Relaxed crystal structures

CaAlSi (Pnma), relaxed in r2SCAN:
{"group": "Pnma", "cell": {"a": 7.028, "b": 4.153, "c": 8.549}, "sites": [["Ca", "4c", 0.0183, 0.25, 0.6797], ["Al", "4c", 0.1428, 0.25, 0.0617], ["Si", "4c", 0.2824, 0.25, 0.3991]]}

LiNiSi (Pnma), relaxed in r2SCAN:
{"group": "Pnma", "cell": {"a": 7.067, "b": 3.916, "c": 5.638}, "sites": [["Li", "4c", -0.0434, 0.25, 0.6509], ["Ni", "4c", 0.1179, 0.25, 0.0569], ["Si", "4c", 0.308, 0.25, 0.3686]]}

CoCuSi (Pnma), no spin, relaxed in r2SCAN:
{"group": "Pnma", "cell": {"a": 4.899, "b": 3.798, "c": 7.05}, "sites": [["Cu", "4c", 0.0341, 0.25, 0.2208], ["Co", "4c", 0.1863, 0.25, 0.5661], ["Si", "4c", 0.2195, 0.25, 0.8968]]}

LiCuSi (Pnma), relaxed in r2SCAN:
{"group": "Pnma", "cell": {"a": 6.415, "b": 3.943, "c": 6.654}, "sites": [["Li", "4c", -0.0067, 0.25, 0.6769], ["Cu", "4c", 0.1446, 0.25, 0.0445], ["Si", "4c", 0.292, 0.25, 0.3637]]}

LiCuSi (Pnma), relaxed in PBEsol:
{"group": "Pnma", "cell": {"a": 6.296, "b": 3.925, "c": 6.677}, "sites": [["Li", "4c", -0.0021, 0.25, 0.6778], ["Cu", "4c", 0.1468, 0.25, 0.0437], ["Si", "4c", 0.2879, 0.25, 0.364]]}

Li2Si (Pnma), relaxed in r2SCAN:
{"group": "Pnma", "cell": {"a": 4.578, "b": 4.416, "c": 8.475}, "sites": [["Li", "4c", 0.1418, 0.25, 0.6639], ["Li", "4c", 0.1922, 0.25, 0.0059], ["Si", "4c", 0.2069, 0.25, 0.3206]]}

NiBeSi (Pnma), relaxed in r2SCAN:
{"group": "Pnma", "cell": {"a": 5.295, "b": 3.259, "c": 7.039}, "sites": [["Ni", "4c", 0.1246, 0.25, 0.2432], ["Be", "4c", 0.1053, 0.25, 0.5833], ["Si", "4c", 0.1453, 0.25, 0.9108]]}

NaCuSi (Pnma), relaxed in r2SCAN:
{"group": "Pnma", "cell": {"a": 6.867, "b": 3.978, "c": 7.091}, "sites": [["Na", "4c", -0.0093, 0.25, 0.6493], ["Cu", "4c", 0.1992, 0.25, 0.1575], ["Si", "4c", 0.3762, 0.25, 0.4529]]}
